Relaxed structures from a DFT study of the fcc Al(111) / C11b MoSi2(110) junction

They can include metastable forms and reference structures, such as a clean host or a free molecule. Learned potentials proposed many of the starting structures, and made any amorphous part.

The stack (35 Al, 15 Mo and 30 Si atoms), relaxed in r2SCAN under constraints:
80
Lattice="7.655 0 0 -3.8367 6.6241 0 0 0 34" pbc="T T F"
Al 3.271 0.641 6.5
Al 0.536 1.587 6.5
Al 5.456 2.533 6.5
Al 2.721 3.48 6.5
Al -0.015 4.426 6.5
Al -2.75 5.372 6.5
Al 2.17 6.318 6.5
Al 1.633 0.323 8.762
Al 6.553 1.27 8.762
Al 3.818 2.216 8.762
Al 1.082 3.162 8.762
Al -1.653 4.108 8.762
Al 3.267 5.055 8.762
Al 0.532 6.001 8.762
Al 0 0.009 11.045
Al 4.9 0.947 11.046
Al -0.568 2.828 11.047
Al 4.348 3.806 11.048
Al 1.625 4.726 11.046
Al 2.175 1.897 11.088
Al -1.093 5.683 11.055
Al 5.429 2.537 13.288
Al 0.014 4.383 13.314
Al -2.734 5.409 13.313
Al 3.327 0.654 13.402
Al 0.523 1.549 13.396
Al 2.694 3.518 13.387
Al 2.177 6.319 13.365
Al -1.66 4.11 15.508
Al 1.953 0.294 15.714
Al 6.215 1.302 15.678
Al 3.679 2.484 15.709
Al 0.866 2.91 15.741
Al 3.481 5.307 15.716
Al 0.662 5.716 15.681
Si -0.37 1.908 17.99
Mo 2.169 1.894 17.986
Si 4.747 1.896 17.997
Si 0.882 4.117 18.012
Si 3.456 4.091 18
Si -2.951 6.292 17.994
Si -0.407 6.309 17.982
Mo 2.168 6.31 17.981
Mo -1.66 4.102 18.136
Si 1.541 0.795 20.26
Mo 4.087 0.791 20.275
Si 6.633 0.784 20.259
Mo 0.27 2.991 20.281
Si 2.805 2.99 20.268
Si 5.359 2.998 20.285
Si -1.02 5.207 20.281
Si 1.533 5.215 20.268
Mo 4.068 5.212 20.281
Si -0.374 1.901 22.552
Mo 2.174 1.893 22.562
Si 4.72 1.887 22.554
Mo -1.658 4.103 22.563
Si 0.89 4.095 22.552
Si 3.448 4.11 22.552
Si -2.942 6.304 22.551
Si -0.381 6.318 22.555
Mo 2.164 6.312 22.562
Si 1.542 0.8 24.835
Mo 4.089 0.791 24.835
Si 6.636 0.783 24.835
Mo 0.258 2.999 24.835
Si 2.805 2.991 24.835
Si 5.366 3.008 24.835
Si -1.026 5.199 24.835
Si 1.536 5.216 24.835
Mo 4.083 5.207 24.835
Si -0.373 1.904 27.117
Mo 2.174 1.895 27.117
Si 4.72 1.887 27.117
Mo -1.657 4.103 27.117
Si 0.89 4.095 27.117
Si 3.451 4.112 27.117
Si -2.941 6.303 27.117
Si -0.379 6.32 27.117
Mo 2.167 6.311 27.117

The stack (34 Al, 15 Mo and 30 Si atoms), relaxed in r2SCAN under constraints:
79
Lattice="7.655 0 0 -3.8367 6.6241 0 0 0 34" pbc="T T F"
Al 3.271 0.641 6.5
Al 0.536 1.587 6.5
Al 5.456 2.533 6.5
Al 2.721 3.48 6.5
Al -0.015 4.426 6.5
Al -2.75 5.372 6.5
Al 2.17 6.318 6.5
Al 1.633 0.323 8.762
Al 6.553 1.27 8.762
Al 3.818 2.216 8.762
Al 1.082 3.162 8.762
Al -1.653 4.108 8.762
Al 3.267 5.055 8.762
Al 0.532 6.001 8.762
Al 4.904 0.951 11.047
Al 2.174 1.891 11.046
Al 4.37 3.787 11.039
Al 1.633 4.742 11.04
Al 3.816 6.619 11.043
Al -0.552 2.845 11.051
Al -1.114 5.688 11.084
Al 0.52 1.554 13.319
Al 5.493 2.521 13.331
Al 2.729 3.49 13.33
Al -2.808 5.343 13.346
Al 2.171 6.347 13.333
Al 3.288 0.713 13.361
Al 0.059 4.391 13.357
Al -1.482 4.111 15.546
Al 1.556 0.203 15.55
Al 3.925 2.417 15.644
Al 1.155 2.958 15.627
Al 0.471 6.185 15.577
Al 3.064 5.07 15.672
Si -1.092 5.742 17.759
Si 4.064 1.269 17.882
Si 6.578 1.333 17.887
Mo 1.468 1.353 17.911
Si 0.125 3.528 17.89
Si 2.731 3.532 17.899
Mo 5.256 3.521 17.916
Mo 1.483 5.715 17.941
Si 4.026 5.785 17.905
Si -1.731 4.634 20.139
Si 0.828 4.639 20.15
Si 0.838 0.232 20.153
Mo 3.38 0.216 20.157
Si 5.933 0.215 20.15
Mo -0.452 2.43 20.169
Si 2.101 2.423 20.158
Si 4.655 2.427 20.153
Mo 3.384 4.637 20.166
Mo 1.466 1.322 22.445
Si 4.013 1.312 22.428
Si 6.572 1.328 22.438
Si 0.183 3.523 22.437
Si 2.744 3.536 22.437
Mo 5.292 3.529 22.445
Si -1.088 5.743 22.433
Mo 1.461 5.736 22.444
Si 4.01 5.73 22.435
Si 0.833 0.224 24.719
Mo 3.38 0.215 24.719
Si 5.927 0.207 24.719
Mo -0.45 2.423 24.719
Si 2.096 2.415 24.719
Si 4.658 2.432 24.719
Si -1.734 4.623 24.719
Si 0.827 4.64 24.719
Mo 3.374 4.631 24.719
Mo 1.465 1.319 27
Si 4.012 1.311 27
Si 6.573 1.328 27
Si 0.181 3.519 27
Si 2.743 3.536 27
Mo 5.289 3.527 27
Si -1.088 5.744 27
Mo 1.459 5.735 27
Si 4.005 5.727 27

The stack (34 Al, 15 Mo and 30 Si atoms), relaxed in r2SCAN under constraints:
79
Lattice="7.655 0 0 -3.8367 6.6241 0 0 0 34" pbc="T T F"
Al 3.271 0.641 6.5
Al 0.536 1.587 6.5
Al 5.456 2.533 6.5
Al 2.721 3.48 6.5
Al -0.015 4.426 6.5
Al -2.75 5.372 6.5
Al 2.17 6.318 6.5
Al 1.633 0.323 8.762
Al 6.553 1.27 8.762
Al 3.818 2.216 8.762
Al 1.082 3.162 8.762
Al -1.653 4.108 8.762
Al 3.267 5.055 8.762
Al 0.532 6.001 8.762
Al 4.899 0.966 11.041
Al 2.166 1.89 11.047
Al -0.548 2.844 11.045
Al 3.805 6.611 11.045
Al 4.376 3.781 11.054
Al 1.626 4.745 11.061
Al -1.113 5.679 11.056
Al 3.254 0.685 13.349
Al 0.533 1.516 13.319
Al 5.517 2.551 13.327
Al 2.725 3.473 13.31
Al 2.135 6.367 13.31
Al 0.056 4.428 13.387
Al -2.778 5.323 13.365
Al 1.196 2.751 15.639
Al 2.809 5.115 15.638
Al 1.287 0.011 15.691
Al 4.118 2.495 15.667
Al -1.261 4.002 15.67
Al 0.379 6.357 15.662
Si 0.124 3.455 17.844
Si 3.972 1.231 17.866
Mo 6.521 1.243 17.901
Si 1.424 1.26 17.883
Si 5.225 3.45 17.876
Mo 2.695 3.451 17.871
Si 1.431 5.65 17.865
Mo -1.138 5.66 17.881
Si 3.981 5.664 17.861
Mo 0.789 0.138 20.138
Si 3.333 0.132 20.136
Si 5.892 0.153 20.11
Si -0.502 2.337 20.105
Si 2.06 2.358 20.136
Mo 4.601 2.351 20.14
Si -1.768 4.562 20.132
Mo 0.777 4.556 20.136
Si 3.322 4.552 20.13
Si 1.415 1.238 22.411
Mo 6.523 1.245 22.414
Si 3.976 1.252 22.412
Si 5.24 3.445 22.41
Si 0.144 3.459 22.409
Mo 2.692 3.454 22.418
Mo -1.138 5.66 22.418
Si 1.41 5.655 22.407
Si 3.969 5.669 22.412
Mo 0.784 0.142 24.692
Si 3.331 0.133 24.692
Si 5.892 0.15 24.692
Si -0.5 2.341 24.692
Mo 4.608 2.35 24.692
Si 2.061 2.358 24.692
Si 3.324 4.549 24.692
Si -1.769 4.566 24.692
Mo 0.778 4.558 24.692
Si 1.415 1.237 26.973
Mo 6.523 1.246 26.973
Si 3.977 1.254 26.973
Si 5.24 3.445 26.973
Si 0.146 3.462 26.973
Mo 2.693 3.454 26.973
Mo -1.138 5.662 26.973
Si 1.409 5.653 26.973
Si 3.971 5.67 26.973

The stack (35 Al, 15 Mo and 30 Si atoms), relaxed in r2SCAN under constraints:
80
Lattice="7.655 0 0 -3.8367 6.6241 0 0 0 34" pbc="T T F"
Al 3.271 0.641 6.5
Al 0.536 1.587 6.5
Al 5.456 2.533 6.5
Al 2.721 3.48 6.5
Al -0.015 4.426 6.5
Al -2.75 5.372 6.5
Al 2.17 6.318 6.5
Al 1.633 0.323 8.762
Al 6.553 1.27 8.762
Al 3.818 2.216 8.762
Al 1.082 3.162 8.762
Al -1.653 4.108 8.762
Al 3.267 5.055 8.762
Al 0.532 6.001 8.762
Al 4.899 0.968 11.048
Al 2.176 1.887 11.046
Al 4.368 3.794 11.045
Al 1.614 4.731 11.045
Al 3.8 6.613 11.047
Al -0.544 2.845 11.055
Al -1.111 5.681 11.087
Al 0.564 1.546 13.312
Al 5.471 2.57 13.313
Al 2.142 6.322 13.287
Al 3.242 0.677 13.385
Al 2.727 3.479 13.366
Al 0.039 4.44 13.4
Al -2.764 5.334 13.396
Al 6.548 1.27 15.506
Al 1.415 0.066 15.742
Al 4.039 2.474 15.718
Al 1.218 2.869 15.683
Al -1.323 4.077 15.717
Al 2.924 5.088 15.679
Al 0.394 6.278 15.71
Si 1.436 1.28 18.011
Si 4.009 1.254 18.001
Si 0.148 3.473 17.982
Mo 2.722 3.474 17.981
Si 5.257 3.457 17.995
Mo -1.113 5.681 17.985
Si 1.464 5.684 17.997
Si 4.002 5.695 17.989
Mo 6.549 1.266 18.135
Mo 0.823 0.155 20.281
Si 3.359 0.153 20.268
Si 5.912 0.162 20.285
Si -0.467 2.371 20.281
Si 2.087 2.378 20.268
Mo 4.622 2.375 20.282
Si -1.742 4.583 20.261
Mo 0.805 4.578 20.276
Si 3.35 4.572 20.26
Si 1.443 1.259 22.552
Si 4.001 1.273 22.553
Mo 6.55 1.266 22.563
Si 0.171 3.481 22.556
Mo 2.717 3.476 22.562
Si 5.266 3.468 22.552
Mo -1.11 5.68 22.562
Si 1.436 5.674 22.555
Si 3.996 5.688 22.553
Mo 0.81 0.162 24.837
Si 3.357 0.154 24.837
Si 5.918 0.171 24.837
Si -0.474 2.362 24.837
Si 2.087 2.379 24.837
Mo 4.634 2.37 24.837
Si -1.743 4.587 24.837
Mo 0.804 4.578 24.837
Si 3.35 4.57 24.837
Si 1.441 1.258 27.118
Si 4.003 1.275 27.118
Mo 6.55 1.266 27.118
Si 0.172 3.483 27.118
Mo 2.719 3.474 27.118
Si 5.266 3.466 27.118
Mo -1.112 5.682 27.118
Si 1.435 5.674 27.118
Si 3.997 5.691 27.118

The stack (33 Al, 15 Mo and 30 Si atoms), relaxed in r2SCAN under constraints:
78
Lattice="7.655 0 0 -3.8367 6.6241 0 0 0 34" pbc="T T F"
Al 3.271 0.641 6.5
Al 0.536 1.587 6.5
Al 5.456 2.533 6.5
Al 2.721 3.48 6.5
Al -0.015 4.426 6.5
Al -2.75 5.372 6.5
Al 2.17 6.318 6.5
Al 1.633 0.323 8.762
Al 6.553 1.27 8.762
Al 3.818 2.216 8.762
Al 1.082 3.162 8.762
Al -1.653 4.108 8.762
Al 3.267 5.055 8.762
Al 0.532 6.001 8.762
Al 4.913 0.95 11.032
Al 2.175 1.919 11.032
Al -0.568 2.851 11.04
Al 4.365 3.79 11.027
Al 1.647 4.743 11.048
Al 3.816 6.621 11.026
Al -1.109 5.697 11.088
Al 3.278 0.754 13.336
Al 0.51 1.587 13.284
Al 5.451 2.53 13.319
Al 2.755 3.508 13.347
Al 0.027 4.385 13.315
Al -2.81 5.384 13.32
Al 2.178 6.364 13.306
Al 1.575 0.284 15.513
Al -1.56 4.104 15.493
Al 0.441 6.079 15.461
Al 1.235 3.07 15.585
Al 3.245 4.96 15.658
Si 3.96 1.53 17.737
Si -1.146 5.964 17.706
Mo 1.387 1.557 17.825
Si 6.472 1.573 17.771
Si 2.68 3.711 17.818
Si 0.06 3.752 17.786
Mo 1.408 5.945 17.84
Si 3.936 6.019 17.82
Mo 5.188 3.772 17.87
Si 5.852 0.446 20.047
Si -1.809 4.859 20.044
Si 0.747 4.869 20.047
Mo 3.302 0.446 20.074
Si 0.756 0.456 20.067
Si 2.022 2.645 20.066
Si 4.575 2.648 20.056
Mo -0.525 2.654 20.082
Mo 3.295 4.864 20.081
Si 3.935 1.54 22.336
Si 6.493 1.554 22.342
Si 0.105 3.751 22.339
Si 2.664 3.762 22.342
Si -1.166 5.969 22.336
Si 3.93 5.957 22.341
Mo 1.387 1.547 22.36
Mo 5.212 3.756 22.358
Mo 1.381 5.963 22.358
Si 0.758 0.45 24.627
Mo 3.305 0.441 24.627
Si 5.851 0.433 24.627
Mo -0.526 2.649 24.627
Si 2.021 2.641 24.627
Si 4.582 2.658 24.627
Si -1.81 4.849 24.627
Si 0.752 4.866 24.627
Mo 3.298 4.857 24.627
Mo 1.389 1.545 26.908
Si 3.936 1.537 26.908
Si 6.497 1.554 26.908
Si 0.105 3.745 26.908
Si 2.667 3.762 26.908
Mo 5.214 3.753 26.908
Si -1.164 5.97 26.908
Mo 1.383 5.961 26.908
Si 3.93 5.953 26.908

One of the parted halves (35 Al atoms), relaxed in r2SCAN with the first 14 atoms held:
35
Lattice="7.655 0 0 -3.8367 6.6241 0 0 0 34" pbc="T T F"
Al 3.271 0.641 6.5
Al 0.536 1.587 6.5
Al 5.456 2.533 6.5
Al 2.721 3.48 6.5
Al -0.015 4.426 6.5
Al -2.75 5.372 6.5
Al 2.17 6.318 6.5
Al 1.633 0.323 8.762
Al 6.553 1.27 8.762
Al 3.818 2.216 8.762
Al 1.082 3.162 8.762
Al -1.653 4.108 8.762
Al 3.267 5.055 8.762
Al 0.532 6.001 8.762
Al 0.007 0.018 11.044
Al 4.926 0.964 11.044
Al 2.191 1.91 11.044
Al -0.544 2.857 11.044
Al 4.376 3.803 11.044
Al 1.64 4.749 11.044
Al -1.094 5.695 11.044
Al 3.3 0.657 13.327
Al 0.564 1.604 13.327
Al 5.484 2.55 13.326
Al 2.748 3.496 13.326
Al 0.014 4.443 13.327
Al -2.722 5.389 13.326
Al 2.198 6.335 13.326
Al 1.663 0.346 15.624
Al 6.583 1.292 15.625
Al 3.848 2.238 15.625
Al 1.113 3.185 15.626
Al -1.623 4.131 15.625
Al 3.297 5.077 15.624
Al 0.562 6.023 15.624

One of the parted halves (15 Mo and 30 Si atoms), relaxed in r2SCAN with the first 18 atoms held:
45
Lattice="7.655 0 0 -3.8367 6.6241 0 0 0 34" pbc="T T F"
Si 1.542 0.8 24.835
Mo 4.089 0.791 24.835
Si 6.636 0.783 24.835
Mo 0.258 2.999 24.835
Si 2.805 2.991 24.835
Si 5.366 3.008 24.835
Si -1.026 5.199 24.835
Si 1.536 5.216 24.835
Mo 4.083 5.207 24.835
Si -0.373 1.904 27.117
Mo 2.174 1.895 27.117
Si 4.72 1.887 27.117
Mo -1.657 4.103 27.117
Si 0.89 4.095 27.117
Si 3.451 4.112 27.117
Si -2.941 6.303 27.117
Si -0.379 6.32 27.117
Mo 2.167 6.311 27.117
Si -0.365 1.914 17.996
Si 4.716 1.875 17.996
Si 0.885 4.083 17.996
Si 3.459 4.122 17.996
Si -2.945 6.291 17.996
Si -0.371 6.33 17.996
Mo 2.176 1.895 18.082
Mo -1.655 4.103 18.082
Mo 2.169 6.311 18.082
Si 1.545 0.802 20.256
Mo 4.09 0.791 20.299
Si 6.635 0.78 20.256
Mo 0.26 2.999 20.299
Si 2.805 2.988 20.256
Si 5.369 3.01 20.256
Si -1.026 5.196 20.256
Si 1.539 5.218 20.256
Mo 4.084 5.207 20.299
Si -0.376 1.898 22.55
Mo 2.174 1.895 22.566
Si 4.724 1.892 22.55
Mo -1.656 4.103 22.566
Si 0.894 4.1 22.55
Si 3.449 4.106 22.55
Si -2.937 6.308 22.55
Si -0.382 6.314 22.55
Mo 2.168 6.311 22.566
